Relaxed crystal structures

Sr2Hf3S8 (C2/m), relaxed in r2SCAN+rVV10:
{"group": "C2/m", "cell": {"a": 14.247, "b": 7.526, "c": 6.453, "beta": 108.59}, "sites": [["Sr", "4i", 0.2624, 0, 0.8335], ["Hf", "2a", 0, 0, 0], ["Hf", "4h", 0, 0.2627, 0.5], ["S", "4i", 0.1033, 0, 0.402], ["S", "4i", 0.3878, 0, 0.5468], ["S", "8j", 0.1049, 0.2332, 0.8981]]}

Sr2HfS4 (P21/c), relaxed in r2SCAN+rVV10:
{"group": "P2_1/c", "cell": {"a": 8.234, "b": 6.81, "c": 6.995, "beta": 113.02}, "sites": [["Hf", "2a", 0, 0, 0], ["Sr", "4e", 0.2923, 0.5074, 0.1953], ["S", "4e", 0.0499, 0.1999, 0.3213], ["S", "4e", 0.3292, 0.9353, 0.1399]]}

SrHfS4 (P42/mmc), relaxed in r2SCAN+rVV10:
{"group": "P4_2/mmc", "cell": {"a": 5.053, "c": 10.008}, "sites": [["Sr", "2b", 0.5, 0.5, 0], ["Hf", "2e", 0, 0, 0.25], ["S", "4j", 0.2041, 0, 0], ["S", "4i", 0, 0.5, 0.1953]]}

SrHfS4 (P21), relaxed in r2SCAN+rVV10:
{"group": "P2_1", "cell": {"a": 8.151, "b": 3.698, "c": 8.347, "beta": 83.48}, "sites": [["Hf", "2a", 0.1552, 0.28, 0.3072], ["Sr", "2a", 0.6438, 0.3421, 0.2606], ["S", "2a", 0.0844, 0.3167, 0.6292], ["S", "2a", 0.6401, 0.309, 0.6185], ["S", "2a", 0.3589, 0.3868, 0.0268], ["S", "2a", 0.1374, 0.6809, 0.0719]]}

Sr2Hf2S7 (C2/m), relaxed in r2SCAN+rVV10:
{"group": "C2/m", "cell": {"a": 16.427, "b": 3.725, "c": 8.407, "beta": 104.14}, "sites": [["Hf", "4i", 0.1546, 0, 0.0777], ["Sr", "4i", 0.1253, 0, 0.5683], ["S", "2a", 0, 0, 0], ["S", "4i", 0.3236, 0, 0.1205], ["S", "4i", 0.3145, 0, 0.7074], ["S", "4i", 0.4952, 0, 0.6233]]}

SrHfS3 (C2/m), relaxed in r2SCAN+rVV10:
{"group": "C2/m", "cell": {"a": 16.113, "b": 3.757, "c": 8.212, "beta": 103.75}, "sites": [["Hf", "4i", 0.1545, 0, 0.0769], ["Sr", "4i", 0.1283, 0, 0.5614], ["S", "2a", 0, 0, 0], ["S", "4i", 0.3265, 0, 0.1276], ["S", "4i", 0.3228, 0, 0.7061], ["S", "2d", 0, 0.5, 0.5]]}

Sr2HfS4 (I-42d), relaxed in r2SCAN+rVV10:
{"group": "I-42d", "cell": {"a": 8.301, "c": 8.975}, "sites": [["Hf", "4a", 0, 0, 0], ["Sr", "8d", 0.6116, 0.25, 0.125], ["S", "16e", 0.0653, 0.7974, 0.2956]]}

Sr2ThS4 (I-42d), relaxed in r2SCAN+rVV10:
{"group": "I-42d", "cell": {"a": 8.68, "c": 8.859}, "sites": [["Th", "4a", 0, 0, 0], ["Sr", "8d", 0.6151, 0.25, 0.125], ["S", "16e", 0.068, 0.8167, 0.2933]]}

SrHfS4 (C2/m), relaxed in r2SCAN+rVV10:
{"group": "C2/m", "cell": {"a": 14.494, "b": 3.821, "c": 10.636, "beta": 112.77}, "sites": [["Hf", "4i", 0.3425, 0, 0.1773], ["Sr", "4i", 0.358, 0, 0.6773], ["S", "4i", 0.2838, 0, 0.9049], ["S", "4i", 0.2973, 0, 0.3827], ["S", "4i", 0.0332, 0, 0.8701], ["S", "4i", 0.031, 0, 0.6702]]}

Sr2HfS3 (P63/mmc), relaxed in r2SCAN+rVV10:
{"group": "P6_3/mmc", "cell": {"a": 3.865, "c": 20.805}, "sites": [["Hf", "2b", 0, 0, 0.25], ["Sr", "4f", "1/3", "2/3", 0.089], ["S", "2a", 0, 0, 0], ["S", "4f", "1/3", "2/3", 0.6782]]}

Sr2MgS3 (P63/mmc), relaxed in r2SCAN+rVV10:
{"group": "P6_3/mmc", "cell": {"a": 4.019, "c": 20.785}, "sites": [["Mg", "2b", 0, 0, 0.25], ["Sr", "4f", "1/3", "2/3", 0.0872], ["S", "2a", 0, 0, 0], ["S", "4f", "1/3", "2/3", 0.6744]]}
